Relaxed structures from a DFT study of the intrinsic stacking fault on (111) in a random zinc-blende GaAs0.75Sb0.25 alloy

They can include metastable forms and reference structures, such as a clean host or a free molecule. Learned potentials proposed many of the starting structures, and made any amorphous part.

The alloy (54 As, 72 Ga and 18 Sb atoms), relaxed in r2SCAN:
144
Lattice="12.2723 -7.0854 0 0 14.1708 0 -2.0454 1.1809 20.0732" pbc="T T T"
Ga 12.146 -4.77 0.342
Ga 10.228 5.921 0.289
Ga 8.144 -4.679 0.442
Ga 6.121 -1.216 0.423
Ga 4.089 2.193 0.37
Ga 6.128 6.037 0.416
Ga 4.093 9.503 0.45
Ga 0.017 9.573 0.448
Ga 10.134 -1.291 0.474
Ga 2.057 -1.162 0.457
Ga 8.314 2.279 0.45
Ga 2.164 5.952 0.549
As 8.11 -4.65 2.935
As 6.114 -1.224 2.919
As 10.184 -1.185 2.947
As 8.248 2.309 2.912
Sb 10.242 5.89 2.918
As 6.117 5.967 2.895
As 0.034 9.437 2.943
As 4.102 9.455 2.943
Sb 4.11 2.341 2.974
Sb -0.041 2.412 2.965
As 2.079 5.977 3.015
As 2.09 12.954 2.957
Ga 8.131 -0.029 3.678
Ga 6.288 3.609 3.655
Ga -0.018 7.081 3.733
Ga 8.094 7.183 3.698
Ga 2.071 10.613 3.743
Ga 10.255 3.419 3.79
Ga 4.115 7.123 3.802
Ga 6.098 10.639 3.797
Ga 10.078 -3.48 3.851
Ga 4.112 -0.121 3.86
Ga 0.123 -0.033 3.868
Ga 2.05 3.684 3.883
As 10.312 3.527 6.248
As 0.029 7.065 6.211
As 2.089 10.643 6.201
As 10.214 -3.525 6.311
As 4.04 -0.057 6.336
As 0.06 0.011 6.322
Sb 8.179 -0.04 6.288
Sb 6.127 3.544 6.268
As 1.994 3.561 6.341
As 4.061 7.123 6.274
Sb 8.179 7.118 6.313
As 6.097 10.636 6.297
Ga 10.357 1.213 7.05
Ga 2.025 8.304 6.955
Ga 0.072 11.8 6.99
Ga 10.342 -5.833 7.13
Ga -0.042 4.737 7.115
Ga 3.981 4.792 7.123
Ga 8.164 -2.492 7.199
Ga 6.018 1.105 7.204
Ga 2.059 1.188 7.152
Ga 8.309 4.639 7.173
Ga 6.018 8.338 7.176
Ga 4.08 11.796 7.151
As 10.229 -5.836 9.599
As 4.142 -2.326 9.636
As 2.072 1.209 9.646
As -0.037 4.64 9.595
As 4.085 4.675 9.575
As 8.153 4.727 9.611
Sb 2.096 8.253 9.576
As 6.139 8.307 9.639
Sb 0.037 11.846 9.601
As 8.156 -2.405 9.666
Sb 10.205 1.149 9.661
As 6.08 1.165 9.667
Ga 2.024 5.757 10.348
Ga 6.096 5.918 10.294
Ga 10.135 6.003 10.339
Ga 10.216 -1.329 10.509
Ga 6.156 -1.176 10.48
Ga 2.17 -1.103 10.513
Ga 0.01 2.321 10.473
Ga 4.087 2.357 10.474
Ga 8.054 2.402 10.485
Ga 8.179 9.446 10.455
Ga 4.188 9.536 10.508
Ga 0.026 9.443 10.606
As 8.175 -4.645 12.937
Sb 1.996 5.872 12.944
Sb 6.125 5.886 12.91
Sb 10.258 5.946 12.93
As 2.112 -1.159 12.997
As 6.131 -1.191 12.962
As 10.186 -1.217 12.986
As 4.103 2.291 12.965
As 8.142 2.282 12.951
As 0.009 2.357 12.963
As 0.012 9.459 13.034
As 4.088 9.574 12.968
Ga 10.182 3.455 13.701
Ga 4.061 7.253 13.714
Ga 10.233 -3.556 13.804
Ga 6.142 -3.507 13.81
Ga 8.152 -0.057 13.775
Ga 0.131 0.05 13.828
Ga 4.133 -0.027 13.822
Ga 2.073 3.404 13.82
Ga 6.135 3.409 13.841
Ga -0.118 7.125 13.804
Ga 8.173 7.234 13.773
Ga 2.035 10.677 13.847
As 6.128 -3.475 16.295
As 10.236 -3.536 16.275
As 8.148 -0.055 16.264
As 0.086 0.03 16.307
As 4.112 -0.013 16.31
As 6.113 3.424 16.305
As 2.038 3.451 16.267
Sb 10.241 3.501 16.304
As -0.027 7.072 16.257
Sb 4.046 7.126 16.309
As 2.057 10.672 16.337
Sb 8.182 7.136 16.369
Ga 4.077 4.595 17.019
Ga 0.026 4.722 16.967
Ga 8.175 -2.37 17.114
Ga 10.196 1.014 17.087
Ga 10.381 -5.849 17.164
Ga 4.099 -2.341 17.151
Ga 2.092 1.147 17.15
Ga 6.142 1.105 17.173
Ga 8.069 4.64 17.196
Ga 1.899 8.339 17.19
Ga 0.085 11.892 17.195
Ga 6.103 8.439 17.252
As 10.258 -5.921 19.634
As 8.106 -2.397 19.613
As 2.057 1.082 19.632
Sb -0.009 4.716 19.59
Sb 4.137 4.708 19.638
As 4.08 11.811 19.65
As 6.128 1.119 19.677
Sb 10.211 1.172 19.704
As 8.19 4.732 19.66
As 6.134 8.35 19.706
As 2.036 8.36 19.684
As 0.026 11.867 19.694

The alloy (54 As, 72 Ga and 18 Sb atoms), relaxed in r2SCAN:
144
Lattice="12.2723 -7.0854 0 0 14.1708 0 0 -2.3618 20.075" pbc="T T T"
Ga 2.059 -1.155 0.326
Ga 6.126 -1.21 0.298
Ga 0.039 9.597 0.294
Ga 8.133 -4.699 0.442
Ga 10.145 -1.275 0.44
Ga 10.204 5.941 0.415
Ga 4.093 9.513 0.445
Ga 12.159 -4.779 0.46
Ga 4.112 2.206 0.526
Ga 8.298 2.286 0.455
Ga 2.156 5.957 0.546
Ga 6.139 6.027 0.457
As 8.15 -4.753 2.931
As 12.222 -4.713 2.938
Sb 6.15 -1.18 2.928
As 10.249 -1.238 2.906
As 8.192 2.376 2.92
As 6.141 5.911 2.946
As 10.158 5.963 2.917
Sb 0.028 9.449 2.917
As 4.134 9.413 2.949
Sb 2.031 -1.127 2.955
As 4.099 2.39 2.997
As 2.095 5.868 3.009
Ga 10.168 -3.567 3.687
Ga 8.318 0.042 3.706
Ga 10.149 3.631 3.709
Ga 12.13 -7.024 3.817
Ga 6.148 -3.642 3.844
Ga 2.026 3.51 3.757
Ga 6.153 3.552 3.754
Ga 0.012 6.959 3.756
Ga 4.125 7.076 3.764
Ga 8.145 7.094 3.783
Ga 4.103 0.127 3.913
Ga 2.177 10.601 3.873
As 2.074 3.511 6.227
As 6.104 3.572 6.243
As 0.077 7.068 6.226
As 4.136 7.105 6.214
As 12.262 -7.071 6.289
As 6.083 -3.591 6.326
Sb 10.224 -3.584 6.295
Sb 8.163 -0.01 6.303
Sb 10.224 3.573 6.32
As 8.144 7.094 6.286
As 2.109 10.641 6.325
As 4.043 0.011 6.361
Ga 4.075 4.758 6.948
Ga 0.128 4.758 7.047
Ga 2.108 8.256 6.984
Ga 2 1.186 7.119
Ga 6.023 1.254 7.131
Ga 6.13 8.261 7.146
Ga 0.116 11.884 7.126
Ga 10.214 -6.04 7.191
Ga 4.106 -2.359 7.165
Ga 8.06 -2.448 7.219
Ga 10.355 1.093 7.175
Ga 8.056 4.794 7.161
As 2.006 1.098 9.597
As 6.127 1.139 9.58
As 10.197 1.188 9.613
Sb 4.14 4.716 9.571
As 8.183 4.768 9.627
Sb 2.076 8.304 9.598
As 6.186 8.307 9.633
As 0.001 11.884 9.595
As 10.201 -5.945 9.66
As 8.121 -2.38 9.679
Sb 12.245 -2.389 9.66
As 4.114 -2.332 9.656
Ga 4.067 2.221 10.343
Ga 8.139 2.381 10.29
Ga 12.179 2.465 10.338
Ga 10.224 5.907 10.449
Ga 12.261 -4.869 10.508
Ga 8.2 -4.723 10.484
Ga 2.052 -1.219 10.476
Ga 6.129 -1.182 10.479
Ga 10.094 -1.14 10.49
Ga 6.236 5.995 10.503
Ga 4.211 9.524 10.515
Ga 2.067 5.899 10.609
Sb 4.048 2.332 12.937
Sb 8.174 2.345 12.905
As 10.227 5.983 12.934
Sb 0.037 9.486 12.928
As 12.237 -4.762 12.987
As 8.176 -4.743 12.964
As 6.148 -1.253 12.97
As 10.183 -1.266 12.956
As 2.055 -1.184 12.964
As 2.053 5.907 13.04
As 6.144 6.025 12.964
As 4.155 9.465 13
Ga 12.22 -0.089 13.703
Ga 6.112 3.708 13.721
Ga 6.177 -3.574 13.824
Ga 10.197 -3.61 13.773
Ga 4.118 -0.13 13.811
Ga 8.179 -0.128 13.842
Ga 0.01 -0.011 13.811
Ga 1.936 3.572 13.814
Ga 10.224 3.692 13.762
Ga 4.086 7.122 13.831
Ga 8.196 7.115 13.817
Ga 2.174 10.684 13.834
As 6.158 -3.552 16.31
As 10.195 -3.613 16.258
As 4.076 -0.073 16.256
As 8.152 -0.102 16.307
As 0.011 0.011 16.29
Sb 12.27 -0.035 16.304
As 2.03 3.513 16.27
Sb 6.093 3.582 16.321
As 4.112 7.115 16.311
As 8.185 7.145 16.305
As 2.124 10.68 16.312
Sb 10.224 3.601 16.356
Ga 6.107 1.051 17.038
Ga 2.071 1.165 17.018
Ga 10.228 -5.922 17.145
Ga 12.247 -2.538 17.053
Ga 4.14 -2.363 17.134
Ga 8.202 -2.425 17.149
Ga 2.148 8.35 17.133
Ga 6.147 8.277 17.13
Ga 10.098 1.124 17.209
Ga 3.95 4.793 17.207
Ga 0.126 11.875 17.183
Ga 8.152 4.886 17.265
As 4.107 -2.403 19.609
As 8.189 -2.406 19.64
As 2.103 8.33 19.608
As 6.129 8.254 19.621
As 10.167 -5.954 19.656
Sb 12.268 -2.37 19.655
Sb 2.049 1.15 19.662
Sb 6.164 1.167 19.665
As 10.215 1.224 19.678
As 12.266 4.72 19.661
As 4.092 4.815 19.709
As 8.176 4.794 19.723

The alloy (54 As, 72 Ga and 18 Sb atoms), relaxed in r2SCAN:
144
Lattice="12.2723 -7.0854 0 0 14.1708 0 2.0454 1.1809 20.0735" pbc="T T T"
Ga 2.071 13.007 0.316
Ga 6.146 -1.204 0.436
Ga 4.115 2.202 0.38
Ga 8.297 2.263 0.355
Ga 12.308 2.498 0.392
Ga 10.209 5.93 0.391
Ga 12.151 -4.752 0.465
Ga 10.111 -1.292 0.477
Ga 2.162 5.948 0.524
Ga 6.136 6.022 0.462
Ga 4.092 9.501 0.45
Ga 8.16 9.471 0.46
As 6.177 -1.227 2.945
As 12.324 2.359 2.871
As 10.207 5.951 2.879
As 4.115 9.427 2.947
As 8.182 9.456 2.949
Sb 2.063 12.984 2.936
As 12.178 -4.666 2.951
As 10.188 -1.241 2.954
Sb 8.22 2.342 2.966
Sb 4.072 2.386 2.987
As 2.042 5.931 2.98
As 6.138 5.989 2.959
Ga 12.223 0.001 3.631
Ga 10.378 3.617 3.685
Ga 12.175 7.169 3.708
Ga 6.151 10.61 3.742
Ga 10.176 -3.545 3.826
Ga 1.903 3.601 3.818
Ga 4.088 7.093 3.781
Ga 8.189 7.113 3.765
Ga 2.066 10.511 3.786
Ga 8.19 -0.122 3.863
Ga 4.223 -0.049 3.893
Ga 6.151 3.697 3.856
As 4.13 7.07 6.242
As 2.129 10.609 6.246
As 6.176 10.643 6.202
As 10.182 -3.539 6.314
As 8.124 -0.053 6.337
As 4.153 0.003 6.339
Sb 12.268 -0.031 6.256
Sb 10.216 3.547 6.289
As 2.034 3.559 6.289
As 6.091 3.567 6.323
As 8.148 7.116 6.251
Sb 12.265 7.11 6.32
Ga 6.127 8.307 6.965
Ga 4.159 11.792 7
Ga 2.156 1.254 7.124
Ga 4.051 4.732 7.108
Ga 8.068 4.796 7.126
Ga 2.169 8.297 7.051
Ga 12.258 -2.485 7.18
Ga 8.163 -2.371 7.152
Ga 10.109 1.102 7.201
Ga 6.148 1.195 7.153
Ga 12.403 4.634 7.184
Ga 10.101 8.328 7.174
As 8.224 -2.323 9.637
As 6.157 1.213 9.647
As 2.042 1.252 9.594
As 4.05 4.637 9.589
As 8.169 4.677 9.577
As 12.241 4.726 9.619
Sb 6.188 8.255 9.584
As 10.223 8.304 9.636
Sb 4.12 11.841 9.609
As 12.245 -2.401 9.651
As 10.166 1.161 9.665
Sb 2.016 8.234 9.662
Ga 6.11 5.758 10.347
Ga 10.183 5.917 10.296
Ga 1.95 13.092 10.344
Ga 12.264 -4.721 10.445
Ga 10.245 -1.18 10.475
Ga 6.252 -1.101 10.515
Ga 4.096 2.321 10.472
Ga 8.175 2.358 10.474
Ga 12.138 2.399 10.488
Ga 2.034 5.755 10.505
Ga 8.28 9.54 10.509
Ga 4.112 9.438 10.613
As 12.268 -4.641 12.931
Sb 6.092 5.875 12.944
Sb 10.222 5.887 12.91
Sb 2.084 13.033 12.934
As 6.199 -1.157 13
As 10.228 -1.197 12.958
As 8.199 2.291 12.966
As 12.233 2.277 12.951
As 4.101 2.358 12.961
As 2.013 5.866 12.984
As 4.106 9.455 13.043
As 8.19 9.578 12.966
Ga 8.158 7.259 13.707
Ga 1.997 10.538 13.698
Ga 10.239 -3.507 13.823
Ga 12.248 -0.064 13.771
Ga 8.227 -0.033 13.81
Ga 4.22 0.058 13.843
Ga 6.164 3.408 13.812
Ga 10.231 3.411 13.845
Ga 2.053 3.529 13.802
Ga 3.978 7.121 13.816
Ga 12.269 7.239 13.767
Ga 6.135 10.674 13.843
As 10.224 -3.48 16.317
As 12.241 -0.069 16.258
As 4.17 0.045 16.325
As 8.205 -0.023 16.294
As 10.206 3.43 16.309
As 2.049 3.549 16.275
As 6.119 3.457 16.257
As 4.063 7.066 16.273
Sb 8.138 7.134 16.301
Sb 2.049 10.584 16.298
As 6.162 10.664 16.33
Sb 12.27 7.145 16.363
Ga 8.157 4.604 16.995
Ga 4.104 4.711 16.987
Ga 12.273 -2.378 17.136
Ga 10.235 1.096 17.142
Ga 6.202 1.156 17.134
Ga 2.008 8.096 17.084
Ga 8.195 -2.342 17.169
Ga 2.176 1.252 17.192
Ga 12.163 4.661 17.202
Ga 5.996 8.334 17.201
Ga 4.184 11.882 17.15
Ga 10.195 8.429 17.271
As 12.212 -2.406 19.644
As 6.182 1.098 19.609
As 10.22 1.106 19.633
Sb 4.078 4.697 19.618
Sb 8.223 4.724 19.607
As 4.134 11.854 19.629
As 8.184 -2.36 19.679
As 2.046 1.189 19.671
As 12.284 4.754 19.669
Sb 2.018 8.251 19.698
As 10.221 8.336 19.73
As 6.141 8.353 19.698

The alloy (54 As, 72 Ga and 18 Sb atoms), relaxed in r2SCAN:
144
Lattice="12.2723 -7.0854 0 0 14.1708 0 0 -2.3618 20.0742" pbc="T T T"
Ga 2.085 1.03 0.335
Ga 6.107 1.045 0.324
Ga 0.023 11.803 0.253
Ga 10.254 -5.911 0.406
Ga 4.122 -2.387 0.429
Ga 8.168 -2.4 0.368
Ga 10.105 1.234 0.418
Ga 8.26 4.816 0.449
Ga 6.162 8.313 0.439
Ga 12.157 -2.438 0.505
Ga 4.081 4.866 0.487
Ga 2.126 8.361 0.47
As 10.185 -5.892 2.901
As 4.144 -2.426 2.941
As 8.188 -2.422 2.852
As 10.221 1.15 2.884
Sb 6.146 1.154 2.938
Sb 12.256 4.702 2.888
As 8.155 4.786 2.933
As 6.155 8.291 2.933
As 12.248 -2.343 2.963
Sb 2.042 1.174 2.953
As 4.089 4.826 2.963
As 2.08 8.28 2.953
Ga 10.207 -3.558 3.671
Ga 8.296 -0.12 3.683
Ga 10.097 3.467 3.704
Ga 0.006 7.116 3.713
Ga 6.176 -3.554 3.783
Ga 2.058 3.666 3.782
Ga 6.121 3.662 3.783
Ga 4.127 7.15 3.753
Ga 8.176 7.119 3.782
Ga 2.143 10.593 3.815
Ga 12.136 -7.031 3.85
Ga 4.09 -0.152 3.898
As 0.083 7.107 6.206
As 4.136 7.126 6.219
As 12.261 -7.072 6.319
As 6.093 -3.563 6.297
Sb 10.225 -3.577 6.294
Sb 8.168 -0.041 6.295
As 2.09 3.548 6.254
As 6.089 3.589 6.273
Sb 10.217 3.55 6.324
As 8.15 7.103 6.293
As 2.104 10.656 6.296
As 4.037 -0.032 6.36
Ga 0.126 4.788 7.036
Ga 4.078 4.789 6.995
Ga 2.109 8.282 6.985
Ga 2.007 1.191 7.111
Ga 6.022 1.239 7.104
Ga 6.134 8.285 7.127
Ga 0.112 11.874 7.131
Ga 10.215 -6.031 7.204
Ga 8.062 -2.456 7.247
Ga 4.106 -2.375 7.18
Ga 10.351 1.082 7.185
Ga 8.057 4.796 7.165
As 2.014 1.099 9.593
As 6.122 1.132 9.563
As 10.19 1.177 9.62
Sb 4.142 4.723 9.608
As 8.186 4.768 9.629
As 12.269 4.79 9.601
Sb 2.075 8.31 9.599
As 6.19 8.316 9.622
As 10.204 -5.944 9.67
As 8.121 -2.387 9.7
Sb 12.244 -2.376 9.652
As 4.112 -2.346 9.664
Ga 8.133 2.378 10.284
Ga 12.172 2.458 10.342
Ga 4.072 2.218 10.353
Ga 12.268 -4.86 10.498
Ga 8.201 -4.727 10.496
Ga 2.052 -1.221 10.474
Ga 6.124 -1.183 10.479
Ga 10.095 -1.142 10.505
Ga 10.224 5.907 10.456
Ga 6.245 6.008 10.504
Ga 4.213 9.517 10.521
Ga 2.061 5.911 10.618
Sb 8.169 2.347 12.9
As 10.224 5.987 12.94
Sb 0.03 9.488 12.931
As 12.241 -4.751 12.979
As 8.182 -4.741 12.975
As 10.185 -1.26 12.969
As 2.056 -1.183 12.963
As 6.143 -1.249 12.97
Sb 4.048 2.333 12.951
As 2.051 5.923 13.048
As 6.15 6.041 12.966
As 4.157 9.465 13.001
Ga 12.22 -0.081 13.723
Ga 6.113 3.72 13.713
Ga 6.179 -3.574 13.817
Ga 10.203 -3.604 13.779
Ga 4.115 -0.134 13.829
Ga 8.174 -0.126 13.842
Ga 0.011 -0.005 13.797
Ga 1.934 3.585 13.815
Ga 10.217 3.692 13.766
Ga 4.089 7.128 13.839
Ga 8.199 7.12 13.837
Ga 2.173 10.678 13.828
As 6.16 -3.567 16.3
As 10.199 -3.61 16.266
As 4.073 -0.095 16.278
As 8.139 -0.111 16.305
As 0.016 0.009 16.269
Sb 12.266 -0.03 16.327
As 2.025 3.529 16.273
Sb 6.099 3.593 16.31
As 4.119 7.116 16.322
As 8.193 7.146 16.331
As 2.122 10.653 16.306
Sb 10.223 3.586 16.362
Ga 6.102 1.068 17.017
Ga 2.067 1.177 16.994
Ga 10.251 -5.919 17.142
Ga 12.241 -2.524 17.075
Ga 4.138 -2.411 17.131
Ga 8.19 -2.436 17.141
Ga 6.151 8.279 17.147
Ga 0.136 11.871 17.147
Ga 10.078 1.108 17.213
Ga 3.958 4.796 17.201
Ga 2.153 8.332 17.16
Ga 8.164 4.88 17.271
As 10.193 -5.943 19.638
As 4.105 -2.466 19.594
As 8.17 -2.417 19.615
Sb 2.036 1.161 19.615
Sb 6.152 1.185 19.625
As 2.103 8.3 19.633
As 6.136 8.264 19.633
As 0.012 11.801 19.599
Sb 12.257 -2.361 19.674
As 10.199 1.203 19.666
As 4.106 4.818 19.687
As 8.195 4.791 19.719

The alloy (54 As, 72 Ga and 18 Sb atoms), relaxed in r2SCAN:
144
Lattice="12.2723 -7.0854 0 0 14.1708 0 2.0454 1.1809 20.0739" pbc="T T T"
Ga 12.291 4.706 0.226
Ga 2.097 1.037 0.321
Ga 6.123 1.04 0.339
Ga 8.188 -2.385 0.412
Ga 10.08 1.227 0.42
Ga 8.254 4.814 0.447
Ga 6.156 8.307 0.443
Ga 10.243 8.283 0.411
Ga 2.13 8.357 0.445
Ga 4.121 11.786 0.427
Ga 12.147 -2.46 0.512
Ga 4.075 4.863 0.485
As 8.225 -2.386 2.918
As 10.183 1.136 2.887
Sb 2.052 1.195 2.933
Sb 12.25 4.684 2.85
As 8.144 4.779 2.931
As 2.077 8.267 2.919
As 6.14 8.28 2.934
As 10.166 8.324 2.906
As 4.143 11.754 2.932
As 12.236 -2.363 2.973
Sb 6.166 1.159 2.96
As 4.078 4.82 2.963
Ga 12.261 0.025 3.627
Ga 10.094 3.456 3.68
Ga 12.129 7.141 3.731
Ga 6.197 10.625 3.728
Ga 10.22 -3.542 3.813
Ga 8.284 -0.092 3.842
Ga 2.05 3.677 3.81
Ga 6.102 3.667 3.798
Ga 4.104 7.132 3.768
Ga 8.18 7.115 3.763
Ga 2.138 10.575 3.775
Ga 4.095 -0.129 3.884
As 4.139 7.083 6.245
As 2.148 10.633 6.247
As 6.19 10.655 6.204
As 10.197 -3.539 6.312
As 4.133 -0.001 6.343
As 8.155 -0.046 6.331
Sb 12.28 -0.018 6.264
Sb 10.17 3.514 6.294
As 2.072 3.57 6.294
As 6.082 3.562 6.293
As 8.141 7.121 6.261
Sb 12.262 7.112 6.343
Ga 6.13 8.322 6.981
Ga 4.173 11.799 7.022
Ga 8.18 -2.366 7.149
Ga 6.152 1.191 7.125
Ga 2.158 1.261 7.141
Ga 4.068 4.744 7.124
Ga 8.048 4.795 7.129
Ga 2.181 8.315 7.051
Ga 12.279 -2.48 7.17
Ga 10.118 1.092 7.245
Ga 12.385 4.623 7.153
Ga 10.096 8.331 7.183
As 12.257 -2.4 9.647
As 8.234 -2.32 9.636
As 6.159 1.211 9.628
As 2.043 1.256 9.607
As 4.064 4.644 9.601
As 8.159 4.679 9.58
As 12.231 4.717 9.597
Sb 6.189 8.263 9.6
As 10.225 8.308 9.642
Sb 4.128 11.845 9.624
As 10.174 1.158 9.697
Sb 2.022 8.245 9.663
Ga 10.18 5.915 10.287
Ga 1.94 13.085 10.33
Ga 6.113 5.765 10.369
Ga 12.266 -4.717 10.453
Ga 10.254 -1.187 10.486
Ga 6.262 -1.096 10.513
Ga 4.104 2.322 10.473
Ga 8.168 2.357 10.472
Ga 12.144 2.403 10.502
Ga 2.041 5.762 10.501
Ga 8.284 9.544 10.516
Ga 4.112 9.443 10.628
As 12.265 -4.643 12.938
Sb 10.216 5.883 12.901
Sb 2.072 13.026 12.924
As 6.201 -1.16 12.996
As 10.228 -1.202 12.967
As 8.186 2.287 12.964
As 12.231 2.281 12.965
As 4.101 2.356 12.961
As 2.012 5.87 12.98
Sb 6.09 5.875 12.964
As 8.193 9.576 12.974
As 4.099 9.46 13.057
Ga 8.162 7.256 13.718
Ga 1.993 10.543 13.724
Ga 10.242 -3.509 13.837
Ga 12.248 -0.063 13.774
Ga 4.216 0.049 13.827
Ga 8.225 -0.036 13.813
Ga 6.16 3.404 13.828
Ga 10.216 3.411 13.838
Ga 2.054 3.533 13.797
Ga 3.975 7.125 13.822
Ga 12.262 7.233 13.765
Ga 6.138 10.673 13.842
As 10.24 -3.48 16.331
As 12.247 -0.061 16.26
As 4.169 0.032 16.307
As 8.207 -0.024 16.297
As 10.183 3.43 16.301
As 6.119 3.451 16.276
As 2.062 3.555 16.269
As 4.067 7.078 16.277
Sb 8.152 7.135 16.314
Sb 2.042 10.601 16.329
As 6.175 10.666 16.326
Sb 12.272 7.132 16.362
Ga 8.147 4.609 17.02
Ga 4.112 4.726 16.987
Ga 12.294 -2.369 17.133
Ga 6.189 1.136 17.13
Ga 10.235 1.104 17.133
Ga 2.01 8.107 17.087
Ga 8.206 -2.343 17.165
Ga 2.181 1.248 17.156
Ga 12.12 4.65 17.207
Ga 6.008 8.34 17.192
Ga 4.203 11.878 17.151
Ga 10.214 8.426 17.275
As 12.23 -2.393 19.629
As 6.163 1.079 19.594
As 10.211 1.117 19.607
As 2.054 1.177 19.61
Sb 4.076 4.707 19.605
Sb 8.192 4.721 19.63
As 4.152 11.842 19.617
As 8.196 -2.358 19.66
As 12.235 4.738 19.658
Sb 2.018 8.258 19.69
As 10.24 8.334 19.723
As 6.154 8.355 19.674

The alloy (54 As, 72 Ga and 18 Sb atoms), relaxed in r2SCAN:
144
Lattice="12.2723 -7.0854 0 0 14.1708 0 -2.0454 1.1809 20.0733" pbc="T T T"
Ga 2.093 1.036 0.342
Ga 6.109 1.027 0.294
Ga 0.018 11.805 0.266
Ga 10.267 -5.888 0.411
Ga 8.181 -2.407 0.396
Ga 10.105 1.242 0.444
Ga 8.279 4.806 0.416
Ga 6.147 8.314 0.429
Ga 4.127 11.785 0.423
Ga 12.149 -2.446 0.53
Ga 4.066 4.874 0.47
Ga 2.125 8.354 0.47
As 10.201 -5.856 2.905
As 8.209 -2.427 2.894
Sb 6.141 1.139 2.897
As 10.22 1.163 2.919
As 4.064 4.836 2.944
As 8.177 4.771 2.887
As 6.129 8.293 2.918
Sb -0.018 11.795 2.906
As 4.157 11.754 2.931
Sb 2.055 1.19 2.963
As -0.034 4.734 2.997
As 2.079 8.264 2.951
Ga 6.112 3.661 3.645
Ga 8.281 -0.11 3.693
Ga 0.005 7.108 3.729
Ga 8.177 7.12 3.658
Ga 6.178 -3.556 3.783
Ga 10.217 -3.548 3.795
Ga 10.103 3.48 3.776
Ga 2.052 3.676 3.822
Ga 4.117 7.138 3.789
Ga 2.16 10.583 3.769
Ga 4.097 -0.146 3.906
Ga -0.125 0.078 3.851
As 10.28 3.541 6.243
As 0.04 7.079 6.22
As 2.098 10.651 6.23
As 10.241 -3.544 6.287
Sb 8.204 -0.058 6.308
As 0.009 0.038 6.319
Sb 6.093 3.541 6.271
As 1.998 3.568 6.309
As 4.053 7.127 6.277
Sb 8.192 7.11 6.295
As 6.115 10.636 6.295
As 4.031 -0.057 6.373
Ga 2.029 8.313 6.986
Ga 0.053 11.818 6.968
Ga 2.036 1.199 7.139
Ga 10.363 1.225 7.057
Ga -0.035 4.739 7.105
Ga 3.968 4.799 7.136
Ga 10.324 -5.827 7.175
Ga 8.19 -2.51 7.196
Ga 6.025 1.098 7.205
Ga 8.283 4.64 7.178
Ga 6.025 8.332 7.158
Ga 4.092 11.791 7.168
As 10.216 -5.832 9.63
As 4.147 -2.327 9.646
As 2.059 1.213 9.637
As -0.035 4.641 9.59
As 4.07 4.679 9.585
As 8.135 4.727 9.613
Sb 2.094 8.257 9.602
As 6.143 8.305 9.626
Sb 0.028 11.851 9.587
As 8.166 -2.412 9.665
As 6.082 1.164 9.671
Sb 10.207 1.16 9.667
Ga 6.085 5.921 10.296
Ga 10.124 5.997 10.339
Ga 2.016 5.759 10.365
Ga 10.222 -1.325 10.503
Ga 6.165 -1.18 10.48
Ga 2.164 -1.101 10.503
Ga 0.008 2.325 10.479
Ga 4.08 2.356 10.468
Ga 8.051 2.403 10.494
Ga 8.17 9.448 10.472
Ga 4.199 9.534 10.511
Ga 0.023 9.454 10.619
Sb 6.126 5.885 12.909
Sb 10.258 5.936 12.929
As 8.178 -4.647 12.951
As 2.113 -1.161 12.988
As 6.142 -1.199 12.963
As 10.198 -1.216 12.982
As 4.1 2.288 12.962
As 8.143 2.28 12.96
As 0.013 2.357 12.966
Sb 2.003 5.873 12.961
As 0.014 9.461 13.048
As 4.107 9.574 12.971
Ga 10.179 3.453 13.72
Ga 4.07 7.258 13.722
Ga 10.239 -3.552 13.802
Ga 6.153 -3.507 13.836
Ga 8.16 -0.062 13.773
Ga 0.127 0.045 13.823
Ga 4.137 -0.034 13.81
Ga 2.072 3.405 13.829
Ga 6.129 3.41 13.84
Ga -0.113 7.126 13.818
Ga 8.175 7.229 13.774
Ga 2.048 10.675 13.837
As 6.146 -3.476 16.33
As 10.24 -3.533 16.272
As 8.154 -0.062 16.259
As 0.071 0.025 16.301
As 4.115 -0.018 16.296
As 6.09 3.431 16.305
As 2.024 3.453 16.277
Sb 10.225 3.51 16.324
As -0.028 7.076 16.276
Sb 4.055 7.141 16.317
As 2.074 10.67 16.321
Sb 8.177 7.132 16.37
Ga 4.053 4.613 17.019
Ga 0.016 4.723 16.992
Ga 8.204 -2.368 17.136
Ga 4.109 -2.34 17.15
Ga 10.19 1.019 17.088
Ga 2.087 1.133 17.119
Ga 6.149 1.105 17.143
Ga 10.364 -5.842 17.155
Ga 8.037 4.646 17.2
Ga 1.909 8.346 17.188
Ga 0.104 11.878 17.166
Ga 6.12 8.432 17.279
As 10.244 -5.91 19.61
As 4.099 -2.358 19.637
As 8.15 -2.392 19.632
As 2.054 1.073 19.577
As 6.137 1.117 19.621
Sb -0.02 4.704 19.614
Sb 4.102 4.724 19.625
As 8.166 4.736 19.649
As 0.055 11.843 19.642
Sb 10.205 1.175 19.692
As 6.156 8.341 19.729
As 2.054 8.364 19.667
